Relaxed surfaces of InTlO2Cl2 (P2/c)

Miller indices refer to the conventional cell with roughly a = 5.5 Å, b = 8.1 Å, c = 5.5 Å, beta = 98.3°. A slab's termination, or an adsorbate's site, needn't be the most stable one. Unless it was free, the lattice is the bulk crystal's, which may come from another functional.

A (010) slab (8 Cl, 4 In, 8 O and 4 Tl atoms), relaxed in r2SCAN+rVV10:
24
Lattice="5.4833 0 0 -0.6844 5.4424 0 0 0 28.1531" pbc="T T F"
Cl 2.673 1.388 7.185
Cl 4.868 4.054 7.185
Tl 1.371 0 8.94
In 3.77 2.721 9.052
O -0.126 1.419 9.66
O 2.183 4.024 9.66
O 2.617 1.42 10.412
O 4.924 4.023 10.412
In 1.029 2.721 11.016
Tl 4.112 0 11.133
Cl -0.06 1.383 12.879
Cl 2.118 4.059 12.879
Cl 2.681 1.383 15.274
Cl 4.859 4.059 15.274
Tl 1.371 0 17.021
In 3.77 2.721 17.138
O -0.125 1.42 17.741
O 2.182 4.023 17.741
O 2.615 1.419 18.494
O 4.925 4.024 18.494
In 1.029 2.721 19.101
Tl 4.112 0 19.213
Cl -0.069 1.388 20.968
Cl 2.126 4.054 20.968

A (010) slab (12 Cl, 6 In, 12 O and 6 Tl atoms), relaxed in r2SCAN+rVV10 with the first 12 atoms held:
36
Lattice="5.4833 0 0 -0.6844 5.4424 0 0 0 36.2191" pbc="T T F"
Cl 2.681 1.383 15.266
Cl 4.859 4.06 15.266
Tl 1.371 0 17.013
In 3.77 2.721 17.13
O -0.126 1.419 17.734
O 2.183 4.024 17.734
O 2.616 1.419 18.486
O 4.925 4.024 18.486
In 1.029 2.721 19.089
Tl 4.112 0 19.206
Cl -0.06 1.383 20.953
Cl 2.118 4.06 20.953
Cl 2.673 1.388 7.185
Cl 4.868 4.054 7.185
Tl 1.371 0 8.94
In 3.77 2.721 9.052
O -0.126 1.419 9.66
O 2.183 4.024 9.66
O 2.617 1.42 10.412
O 4.924 4.023 10.412
In 1.029 2.721 11.016
Tl 4.112 0 11.133
Cl -0.06 1.383 12.879
Cl 2.118 4.059 12.879
Cl 2.681 1.383 23.34
Cl 4.859 4.059 23.34
Tl 1.371 0 25.087
In 3.77 2.721 25.204
O -0.125 1.42 25.807
O 2.182 4.023 25.807
O 2.615 1.419 26.56
O 4.925 4.024 26.56
In 1.029 2.721 27.167
Tl 4.112 0 27.279
Cl -0.069 1.388 29.035
Cl 2.126 4.054 29.035
